Relaxed structures from a DFT study of interstitial F at the coincidence interface of Al3Sc(111) with Ti(0001)

They can include metastable forms and reference structures, such as a clean host or a free molecule. Learned potentials proposed many of the starting structures, and made any amorphous part.

A slab (Al54FSc18Ti48, net moment 12.1 μB), relaxed in r2SCAN with the first 24 atoms held:
121
Lattice="8.6688 5.0049 0 -8.6688 5.0049 0 0 0 34.34" pbc="T T F"
Ti -2.883 1.686 13.433
Ti -0.016 1.686 13.433
Ti 2.897 1.686 13.433
Ti -1.449 4.169 13.433
Ti 4.33 4.169 13.433
Ti -2.906 6.691 13.433
Ti 0.007 6.691 13.433
Ti 2.873 6.691 13.433
Ti 1.44 9.174 13.433
Ti -4.339 4.182 13.634
Ti 1.44 4.182 13.634
Ti 7.22 4.182 13.634
Al -1.449 0.899 15.823
Al -2.848 3.321 15.823
Al -0.051 3.321 15.823
Al 2.932 3.321 15.823
Al 5.728 3.321 15.823
Al -4.339 5.904 15.823
Al 1.44 5.904 15.823
Al 0.042 8.326 15.823
Al 2.839 8.326 15.823
Sc 1.44 0.845 15.938
Sc -1.449 5.85 15.938
Sc 4.33 5.85 15.938
F 2.869 1.666 5.141
Ti 4.307 2.499 6.416
Ti -4.347 2.529 6.522
Ti -1.429 2.512 6.497
Ti 1.467 2.507 6.456
Ti -5.776 5.04 6.46
Ti 0.006 5 6.523
Ti 5.771 4.998 6.524
Ti -1.466 7.523 6.523
Ti 1.45 7.535 6.495
Ti -2.878 4.995 6.588
Ti 2.877 5.036 6.588
Ti 8.635 4.996 6.581
Ti -2.892 1.68 8.705
Ti 0.008 1.694 8.726
Ti 2.892 1.683 8.71
Ti -7.209 4.182 8.728
Ti -1.442 4.175 8.744
Ti 4.339 4.156 8.724
Ti -2.912 6.703 8.723
Ti -0.002 6.686 8.704
Ti 2.883 6.692 8.742
Ti -4.361 4.179 8.777
Ti 1.426 4.163 8.777
Ti 7.213 4.179 8.787
Ti -1.448 2.508 11.127
Ti 4.335 2.514 11.119
Ti 1.438 7.519 11.126
Ti 1.438 2.548 11.208
Ti -4.335 2.55 11.214
Ti -5.753 4.994 11.209
Ti -2.93 4.999 11.224
Ti 0.031 4.999 11.214
Ti 2.855 4.99 11.224
Ti 5.802 4.998 11.214
Ti 8.636 4.997 11.223
Ti -1.449 7.548 11.213
Al -2.878 1.691 18.222
Al -0.021 1.69 18.224
Al 2.902 1.691 18.222
Sc -4.34 4.183 18.25
Al -1.45 4.161 18.221
Sc 1.44 4.183 18.25
Al 4.329 4.161 18.221
Sc 7.219 4.183 18.25
Al -2.911 6.695 18.223
Al 0.012 6.696 18.222
Al 2.868 6.695 18.223
Al 1.439 9.166 18.221
Al -0.01 0.013 20.619
Al -4.341 2.522 20.618
Sc -1.451 2.518 20.588
Al 1.438 2.522 20.618
Sc 4.328 2.517 20.588
Al -5.783 5.019 20.619
Al -2.899 5.018 20.619
Al -0.004 5.019 20.619
Al 2.88 5.018 20.619
Al 5.775 5.019 20.619
Al -1.451 7.527 20.618
Sc 1.438 7.522 20.588
Al -1.453 0.852 22.979
Sc 1.436 0.853 22.981
Al -5.787 3.355 22.978
Al -2.897 3.355 22.979
Al -0.008 3.355 22.978
Al 2.882 3.355 22.979
Al 5.771 3.355 22.978
Al -4.343 5.857 22.98
Sc -1.453 5.858 22.981
Al 1.437 5.857 22.98
Sc 4.326 5.858 22.981
Al -0.007 8.36 22.979
Sc -4.345 4.192 25.322
Sc 1.434 4.192 25.322
Sc 7.213 4.192 25.322
Al 0.014 1.675 25.378
Al 2.854 1.674 25.378
Al -7.234 4.223 25.375
Al -1.455 4.223 25.375
Al 4.324 4.223 25.375
Al -2.876 6.68 25.378
Al -0.035 6.679 25.378
Al 2.903 6.68 25.378
Al 5.744 6.679 25.378
Sc -1.457 2.529 27.661
Sc 4.322 2.529 27.661
Sc 1.433 7.535 27.661
Al 0.015 0.042 27.834
Al 1.433 2.498 27.834
Al -5.819 5.047 27.829
Al -2.874 5.047 27.834
Al -0.04 5.047 27.829
Al 2.905 5.047 27.834
Al 5.739 5.047 27.829
Al -1.457 7.503 27.835
Al 4.322 7.503 27.835

A slab (Al54FSc18Ti48, net moment 12.1 μB), relaxed in r2SCAN with the first 24 atoms held:
121
Lattice="8.6688 5.0049 0 -8.6688 5.0049 0 0 0 34.34" pbc="T T F"
Ti -2.883 1.686 13.433
Ti -0.016 1.686 13.433
Ti 2.897 1.686 13.433
Ti -1.449 4.169 13.433
Ti 4.33 4.169 13.433
Ti -2.906 6.691 13.433
Ti 0.007 6.691 13.433
Ti 2.873 6.691 13.433
Ti 1.44 9.174 13.433
Ti -4.339 4.182 13.634
Ti 1.44 4.182 13.634
Ti 7.22 4.182 13.634
Al -1.449 0.899 15.823
Al -2.848 3.321 15.823
Al -0.051 3.321 15.823
Al 2.932 3.321 15.823
Al 5.728 3.321 15.823
Al -4.339 5.904 15.823
Al 1.44 5.904 15.823
Al 0.042 8.326 15.823
Al 2.839 8.326 15.823
Sc 1.44 0.845 15.938
Sc -1.449 5.85 15.938
Sc 4.33 5.85 15.938
F -1.437 2.514 4.26
Ti -1.447 2.517 6.054
Ti -5.809 5.034 6.512
Ti 2.913 5.033 6.512
Ti -1.448 7.493 6.512
Ti 4.332 2.517 6.554
Ti -4.349 2.561 6.567
Ti 1.454 2.562 6.567
Ti -2.936 5.009 6.569
Ti 0.041 5.01 6.569
Ti 5.807 4.987 6.569
Ti 8.634 4.986 6.569
Ti 1.442 7.522 6.554
Ti -2.847 1.71 8.67
Ti -0.046 1.709 8.669
Ti 2.875 1.667 8.745
Ti -1.448 4.132 8.67
Ti -7.218 4.203 8.747
Ti 4.323 4.203 8.747
Ti -2.872 6.687 8.747
Ti -0.023 6.688 8.747
Ti 2.898 6.671 8.745
Ti -4.367 4.203 8.798
Ti 1.47 4.203 8.799
Ti -1.449 9.158 8.799
Ti -1.447 2.513 11.074
Ti 4.331 2.513 11.133
Ti 1.442 7.518 11.133
Ti -4.326 2.542 11.216
Ti 1.431 2.542 11.216
Ti -5.742 4.992 11.227
Ti -2.912 4.991 11.216
Ti 0.016 4.992 11.216
Ti 2.846 4.992 11.227
Ti 5.806 5.011 11.216
Ti 8.636 5.011 11.216
Ti -1.448 7.566 11.227
Al -2.878 1.691 18.222
Al -0.021 1.69 18.224
Al 2.902 1.691 18.222
Sc -4.339 4.183 18.25
Al -1.45 4.161 18.221
Sc 1.44 4.183 18.25
Al 4.329 4.161 18.221
Sc 7.219 4.183 18.25
Al -2.911 6.695 18.223
Al 0.012 6.696 18.222
Al 2.869 6.695 18.223
Al 1.44 9.166 18.22
Al -0.01 0.013 20.619
Al -4.341 2.522 20.618
Sc -1.451 2.517 20.589
Al 1.439 2.522 20.618
Sc 4.328 2.517 20.588
Al -5.783 5.018 20.618
Al -2.899 5.018 20.619
Al -0.004 5.018 20.618
Al 2.88 5.018 20.619
Al 5.775 5.018 20.618
Al -1.451 7.527 20.618
Sc 1.439 7.522 20.588
Al -1.453 0.852 22.98
Sc 1.437 0.853 22.981
Al -5.787 3.355 22.978
Al -2.897 3.355 22.979
Al -0.008 3.355 22.978
Al 2.883 3.354 22.979
Al 5.772 3.355 22.978
Al -4.342 5.857 22.979
Sc -1.453 5.858 22.981
Al 1.437 5.857 22.979
Sc 4.326 5.858 22.981
Al -0.007 8.359 22.979
Sc -4.345 4.192 25.321
Sc 1.434 4.192 25.322
Sc 7.213 4.192 25.322
Al 0.014 1.675 25.378
Al 2.855 1.674 25.378
Al -7.234 4.223 25.375
Al -1.455 4.223 25.375
Al 4.324 4.223 25.375
Al -2.876 6.68 25.378
Al -0.035 6.679 25.378
Al 2.904 6.68 25.378
Al 5.744 6.679 25.378
Sc -1.457 2.53 27.661
Sc 4.322 2.529 27.661
Sc 1.433 7.534 27.661
Al 0.015 0.042 27.834
Al 1.433 2.498 27.835
Al -5.819 5.047 27.829
Al -2.874 5.047 27.834
Al -0.04 5.047 27.829
Al 2.905 5.047 27.834
Al 5.74 5.047 27.829
Al -1.457 7.503 27.835
Al 4.323 7.503 27.834

A slab (Al54FSc18Ti48, net moment 13 μB), relaxed in r2SCAN with the first 24 atoms held:
121
Lattice="8.6688 5.0049 0 -8.6688 5.0049 0 0 0 34.34" pbc="T T F"
Ti -2.883 1.686 13.433
Ti -0.016 1.686 13.433
Ti 2.897 1.686 13.433
Ti -1.449 4.169 13.433
Ti 4.33 4.169 13.433
Ti -2.906 6.691 13.433
Ti 0.007 6.691 13.433
Ti 2.873 6.691 13.433
Ti 1.44 9.174 13.433
Ti -4.339 4.182 13.634
Ti 1.44 4.182 13.634
Ti 7.22 4.182 13.634
Al -1.449 0.899 15.823
Al -2.848 3.321 15.823
Al -0.051 3.321 15.823
Al 2.932 3.321 15.823
Al 5.728 3.321 15.823
Al -4.339 5.904 15.823
Al 1.44 5.904 15.823
Al 0.042 8.326 15.823
Al 2.839 8.326 15.823
Sc 1.44 0.845 15.938
Sc -1.449 5.85 15.938
Sc 4.33 5.85 15.938
Ti -0.008 0.007 6.524
Ti -4.338 2.518 6.523
Ti -1.449 2.512 6.496
Ti 1.441 2.518 6.523
Ti 4.331 2.512 6.496
Ti -5.779 5.012 6.524
Ti -2.898 5.012 6.524
Ti 0 5.012 6.524
Ti 2.881 5.012 6.524
Ti 5.779 5.012 6.524
Ti -1.449 7.523 6.523
Ti 1.441 7.517 6.496
Ti -2.892 1.68 8.725
Ti -0.006 1.68 8.724
Ti 2.887 1.681 8.725
Ti -7.228 4.178 8.725
Ti -1.449 4.178 8.725
Ti 4.33 4.179 8.725
Ti -2.895 6.685 8.724
Ti -0.002 6.686 8.725
Ti 2.884 6.685 8.724
Ti -4.339 4.182 8.77
Ti 1.441 4.182 8.77
Ti 7.22 4.182 8.77
Ti -1.448 2.512 11.129
Ti 4.331 2.512 11.128
Ti 1.441 7.517 11.128
Ti -4.338 2.548 11.215
Ti 1.441 2.548 11.215
Ti -5.752 4.996 11.215
Ti -2.924 4.996 11.215
Ti 0.027 4.996 11.215
Ti 2.855 4.996 11.215
Ti 5.807 4.996 11.215
Ti 8.634 4.996 11.215
Ti -1.448 7.553 11.215
Al -2.879 1.691 18.224
Al -0.023 1.692 18.223
Al 2.901 1.692 18.222
Sc -4.341 4.183 18.249
Al -1.451 4.161 18.221
Al 4.328 4.163 18.221
Sc 7.219 4.184 18.246
Al -2.913 6.696 18.22
Al 0.012 6.697 18.22
Al 2.868 6.696 18.223
Al 1.439 9.167 18.221
Sc 1.439 4.182 18.253
Al -0.008 0.017 20.614
Al -4.343 2.52 20.618
Sc -1.451 2.522 20.593
Al 1.437 2.52 20.622
Sc 4.325 2.518 20.585
Al -5.783 5.019 20.622
Al -2.902 5.018 20.613
Al -0.003 5.018 20.619
Al 2.88 5.018 20.62
Al 5.774 5.019 20.617
Al -1.453 7.525 20.607
Sc 1.439 7.521 20.589
Al -1.458 0.861 22.975
Sc 1.424 0.857 22.992
Al -5.784 3.354 22.976
Al -2.905 3.358 22.983
Al -0.013 3.356 22.993
Al 2.874 3.357 22.976
Al 5.764 3.35 22.96
Al -4.347 5.858 22.979
Sc -1.459 5.855 22.969
Al 1.434 5.853 22.982
Sc 4.329 5.858 22.987
Al -0.013 8.362 22.953
Al 2.887 1.68 25.338
Al -7.243 4.199 25.343
Sc -4.36 4.195 25.333
Sc 7.198 4.183 25.268
Al -0.024 6.698 25.317
Al -2.907 1.679 25.409
Al 0.022 1.66 25.439
Al -1.47 4.2 25.38
Sc 1.429 4.183 25.356
Al 4.324 4.217 25.367
Al -2.854 6.668 25.372
Al 2.921 6.675 25.377
Sc 4.345 2.526 27.639
Al -0.11 5.223 27.648
Sc 1.453 7.529 27.635
Al -0.008 9.914 27.712
Sc -1.392 2.534 27.791
Al -2.885 5.038 27.837
Al 2.923 5.029 27.81
Al 5.758 5.046 27.824
Al -5.828 5.061 27.822
Al -1.468 7.546 27.834
Al 1.561 2.479 27.861
Al 4.334 7.505 27.863
F 0.261 2.712 29.102

A slab (Al54FSc18Ti48, net moment 13.1 μB), relaxed in r2SCAN with the first 24 atoms held:
121
Lattice="8.6688 5.0049 0 -8.6688 5.0049 0 0 0 34.34" pbc="T T F"
Ti -2.883 1.686 13.433
Ti -0.016 1.686 13.433
Ti 2.897 1.686 13.433
Ti -1.449 4.169 13.433
Ti 4.33 4.169 13.433
Ti -2.906 6.691 13.433
Ti 0.007 6.691 13.433
Ti 2.873 6.691 13.433
Ti 1.44 9.174 13.433
Ti -4.339 4.182 13.634
Ti 1.44 4.182 13.634
Ti 7.22 4.182 13.634
Al -1.449 0.899 15.823
Al -2.848 3.321 15.823
Al -0.051 3.321 15.823
Al 2.932 3.321 15.823
Al 5.728 3.321 15.823
Al -4.339 5.904 15.823
Al 1.44 5.904 15.823
Al 0.042 8.326 15.823
Al 2.839 8.326 15.823
Sc 1.44 0.845 15.938
Sc -1.449 5.85 15.938
Sc 4.33 5.85 15.938
Ti -0.008 0.007 6.524
Ti -4.338 2.518 6.524
Ti -1.449 2.512 6.496
Ti 1.441 2.518 6.523
Ti 4.331 2.512 6.496
Ti -5.779 5.012 6.525
Ti -2.898 5.012 6.524
Ti 0 5.012 6.525
Ti 2.882 5.012 6.524
Ti 5.779 5.012 6.525
Ti -1.449 7.523 6.523
Ti 1.441 7.517 6.496
Ti -2.892 1.68 8.725
Ti -0.006 1.68 8.724
Ti 2.887 1.68 8.725
Ti -7.228 4.178 8.726
Ti -1.449 4.178 8.726
Ti 4.33 4.178 8.726
Ti -2.895 6.685 8.724
Ti -0.002 6.686 8.725
Ti 2.884 6.685 8.724
Ti -4.339 4.182 8.77
Ti 1.441 4.182 8.77
Ti 7.22 4.182 8.77
Ti -1.449 2.512 11.129
Ti 4.331 2.512 11.128
Ti 1.441 7.517 11.129
Ti -4.338 2.548 11.215
Ti 1.441 2.548 11.215
Ti -5.752 4.996 11.215
Ti -2.924 4.996 11.215
Ti 0.027 4.997 11.215
Ti 2.855 4.996 11.215
Ti 5.807 4.996 11.215
Ti 8.634 4.996 11.214
Ti -1.448 7.553 11.215
Al -2.876 1.692 18.219
Al -0.02 1.691 18.224
Al 2.903 1.692 18.221
Sc -4.339 4.184 18.246
Al -1.45 4.163 18.221
Al 4.33 4.161 18.221
Sc 7.22 4.183 18.249
Al -2.909 6.695 18.225
Al 0.013 6.697 18.222
Al 2.869 6.696 18.222
Al 1.44 9.167 18.221
Sc 1.44 4.183 18.253
Al -0.01 0.014 20.622
Al -4.339 2.52 20.607
Sc -1.449 2.518 20.586
Al 1.44 2.52 20.621
Sc 4.328 2.521 20.593
Al -5.785 5.022 20.613
Al -2.899 5.018 20.617
Al -0.005 5.018 20.62
Al 2.879 5.017 20.62
Al 5.777 5.019 20.613
Al -1.45 7.525 20.617
Sc 1.438 7.521 20.589
Al -1.449 0.853 22.979
Sc 1.449 0.856 22.993
Al -2.889 3.35 22.96
Al -5.781 3.357 22.953
Al 0 3.357 22.975
Al 2.888 3.354 22.994
Al 5.78 3.358 22.983
Al -4.337 5.865 22.974
Sc -1.456 5.858 22.987
Al 1.439 5.851 22.983
Sc 4.331 5.854 22.97
Al -0.01 8.357 22.977
Al -0.017 1.68 25.339
Al -7.223 4.199 25.346
Sc -4.328 4.183 25.267
Sc 7.228 4.195 25.333
Al 2.893 6.7 25.32
Al 2.849 1.657 25.439
Al -1.454 4.217 25.367
Sc 1.441 4.182 25.356
Al 4.34 4.2 25.384
Al -2.892 6.684 25.408
Al -0.05 6.673 25.379
Al 5.722 6.666 25.374
Sc -1.478 2.525 27.639
Sc 1.414 7.53 27.638
Al -5.792 4.911 27.713
Al 2.976 5.225 27.656
Al 0.024 0.053 27.828
Al -4.332 2.543 27.84
Sc 4.259 2.534 27.791
Al -2.891 5.045 27.828
Al -0.056 5.028 27.806
Al 5.751 5.037 27.834
Al 1.307 2.473 27.861
Al -1.466 7.507 27.862
F 2.604 2.721 29.1

A slab (Al54FSc18Ti48, net moment 13 μB), relaxed in r2SCAN with the first 24 atoms held:
121
Lattice="8.6688 5.0049 0 -8.6688 5.0049 0 0 0 34.34" pbc="T T F"
Ti -2.883 1.686 13.433
Ti -0.016 1.686 13.433
Ti 2.897 1.686 13.433
Ti -1.449 4.169 13.433
Ti 4.33 4.169 13.433
Ti -2.906 6.691 13.433
Ti 0.007 6.691 13.433
Ti 2.873 6.691 13.433
Ti 1.44 9.174 13.433
Ti -4.339 4.182 13.634
Ti 1.44 4.182 13.634
Ti 7.22 4.182 13.634
Al -1.449 0.899 15.823
Al -2.848 3.321 15.823
Al -0.051 3.321 15.823
Al 2.932 3.321 15.823
Al 5.728 3.321 15.823
Al -4.339 5.904 15.823
Al 1.44 5.904 15.823
Al 0.042 8.326 15.823
Al 2.839 8.326 15.823
Sc 1.44 0.845 15.938
Sc -1.449 5.85 15.938
Sc 4.33 5.85 15.938
Ti -0.008 0.007 6.524
Ti -4.338 2.518 6.523
Ti -1.449 2.512 6.495
Ti 1.441 2.518 6.523
Ti 4.331 2.512 6.495
Ti -5.779 5.012 6.524
Ti -2.898 5.012 6.523
Ti 0 5.012 6.524
Ti 2.882 5.012 6.523
Ti 5.779 5.012 6.524
Ti -1.449 7.523 6.523
Ti 1.441 7.517 6.495
Ti -2.892 1.681 8.725
Ti -0.006 1.68 8.724
Ti 2.887 1.681 8.725
Ti -7.228 4.179 8.725
Ti -1.449 4.178 8.725
Ti 4.33 4.178 8.725
Ti -2.895 6.685 8.724
Ti -0.002 6.686 8.725
Ti 2.884 6.685 8.724
Ti -4.339 4.182 8.77
Ti 1.441 4.182 8.77
Ti 7.22 4.182 8.77
Ti -1.448 2.512 11.128
Ti 4.331 2.512 11.128
Ti 1.441 7.517 11.128
Ti -4.338 2.548 11.214
Ti 1.441 2.548 11.215
Ti -5.752 4.996 11.215
Ti -2.924 4.996 11.215
Ti 0.027 4.997 11.215
Ti 2.855 4.996 11.215
Ti 5.807 4.996 11.215
Ti 8.634 4.996 11.215
Ti -1.448 7.553 11.214
Al -2.878 1.69 18.224
Al -0.022 1.69 18.223
Al 2.902 1.691 18.221
Sc -4.338 4.183 18.247
Al -1.45 4.16 18.221
Al 4.329 4.16 18.221
Sc 7.218 4.182 18.25
Al -2.911 6.695 18.224
Al 0.012 6.695 18.223
Al 2.869 6.695 18.224
Al 1.439 9.165 18.218
Sc 1.439 4.183 18.253
Al -0.011 0.011 20.614
Al -4.341 2.521 20.617
Sc -1.448 2.516 20.593
Al 1.438 2.523 20.619
Sc 4.327 2.519 20.589
Al -5.785 5.018 20.608
Al -2.895 5.018 20.614
Al -0.006 5.018 20.622
Al 2.879 5.019 20.62
Al 5.773 5.018 20.619
Al -1.45 7.527 20.622
Sc 1.438 7.521 20.586
Al -1.453 0.844 22.986
Sc 1.432 0.85 22.968
Al -2.891 3.346 22.975
Al -5.794 3.35 22.959
Al -0.01 3.351 22.994
Al 2.876 3.355 22.982
Al 5.772 3.358 22.976
Sc -1.457 5.845 22.994
Al 1.435 5.849 22.977
Al -4.344 5.851 22.955
Sc 4.329 5.861 22.987
Al -0.009 8.356 22.978
Al 2.874 1.674 25.322
Sc -4.361 4.182 25.266
Sc 7.21 4.178 25.334
Al -2.9 6.685 25.349
Al -0.016 6.704 25.34
Al -2.91 1.687 25.41
Al -0.011 1.674 25.387
Al -7.234 4.248 25.367
Al -1.466 4.238 25.438
Sc 1.423 4.192 25.357
Al 4.327 4.239 25.374
Al 2.9 6.683 25.369
Sc 4.329 2.551 27.639
Sc 1.441 7.556 27.638
Al 1.551 2.357 27.653
Al -3.008 5.092 27.714
Al 0.006 0.04 27.836
Al -4.337 2.517 27.83
Sc -1.421 2.587 27.794
Al -5.791 5.018 27.827
Al 2.898 5.072 27.81
Al -1.448 7.489 27.825
Al 5.747 5.056 27.856
Al 0.011 5.165 27.859
F -0.441 3.932 29.105
